Relaxed surfaces of Gd3Te4 (I4/mmm)

Miller indices refer to the conventional cell with roughly a = 6.1 Å, c = 12.3 Å. A slab's termination, or an adsorbate's site, needn't be the most stable one. Unless it was free, the lattice is the bulk crystal's, which may come from another functional.

A (100) slab (24 Gd and 32 Te atoms), relaxed in r2SCAN+rVV10:
56
Lattice="12.3569 0 0 6.1653 12.2043 0 0 0 24.6347" pbc="T T F"
Te 0 0 7.286
Te 6.178 0 7.286
Te 3.089 3.039 7.573
Te 9.268 3.039 7.573
Te 6.172 6.102 7.606
Te 12.35 6.102 7.606
Te 9.255 9.165 7.573
Te 15.433 9.165 7.573
Gd 6.182 3.114 7.846
Gd 12.36 3.114 7.846
Gd 6.162 9.09 7.846
Gd 12.34 9.09 7.846
Gd 3.089 0 7.925
Gd 9.268 0 7.925
Gd 3.058 3.075 10.744
Gd 9.237 3.075 10.744
Gd 6.172 6.102 10.678
Gd 12.35 6.102 10.678
Gd 9.285 9.129 10.744
Gd 15.464 9.129 10.744
Te 6.155 2.955 10.802
Te 12.334 2.955 10.802
Te 3.083 6.102 10.766
Te 9.261 6.102 10.766
Te 6.188 9.249 10.802
Te 12.367 9.249 10.802
Te 3.089 0 10.851
Te 9.268 0 10.851
Te 3.106 3.147 13.832
Te 9.284 3.147 13.832
Te 6.172 6.102 13.784
Te 12.35 6.102 13.784
Te 9.238 9.058 13.832
Te 15.416 9.058 13.832
Te 0 0 13.869
Te 6.178 0 13.869
Gd 6.203 3.027 13.891
Gd 12.381 3.027 13.891
Gd 6.141 9.177 13.891
Gd 12.32 9.177 13.891
Gd 3.089 0 13.957
Gd 9.268 0 13.957
Gd 6.172 6.102 16.71
Gd 12.35 6.102 16.71
Gd 3.079 2.988 16.789
Gd 9.258 2.988 16.789
Gd 9.265 9.216 16.789
Gd 15.443 9.216 16.789
Te 3.089 0 17.029
Te 9.268 0 17.029
Te 6.172 3.063 17.061
Te 12.35 3.063 17.061
Te 6.172 9.142 17.061
Te 12.35 9.142 17.061
Te 3.083 6.102 17.349
Te 9.261 6.102 17.349
